Relaxed crystal structures

KFeBr4 (I-4), relaxed in r2SCAN+U:
{"group": "I-4", "cell": {"a": 8.272, "c": 6.23}, "sites": [["Fe", "2a", 0, 0, 0], ["K", "2c", 0, 0.5, 0.25], ["Br", "8g", 0.1905, 0.1341, 0.2176]]}

FeThBr6 (C2/c), relaxed in r2SCAN+U:
{"group": "C2/c", "cell": {"a": 6.981, "b": 12.067, "c": 13.207, "beta": 90.26}, "sites": [["Fe", "4e", 0, 0.1663, 0.25], ["Th", "4e", 0, 0.5026, 0.25], ["Br", "8f", 0.1479, 0.323, 0.3681], ["Br", "8f", 0.1591, 0.0141, 0.3686], ["Br", "8f", 0.1911, 0.3381, 0.8721]]}

FeThI5Br (P-1), relaxed in r2SCAN+U:
{"group": "P-1", "cell": {"a": 8.551, "b": 8.74, "c": 15.162, "alpha": 53.34, "beta": 56.29, "gamma": 74.16}, "sites": [["Th", "1a", 0, 0, 0], ["Th", "1b", 0, 0, 0.5], ["Fe", "2i", 0.0334, 0.0024, 0.2395], ["I", "2i", 0.2628, 0.2156, -0.0133], ["I", "2i", 0.183, 0.2524, 0.6989], ["I", "2i", 0.8243, 0.2258, 0.322], ["I", "2i", 0.7434, 0.1788, 0.6601], ["Br", "2i", 0.7392, 0.2594, 0.0196], ["I", "2i", 0.2929, 0.3245, 0.3265]]}
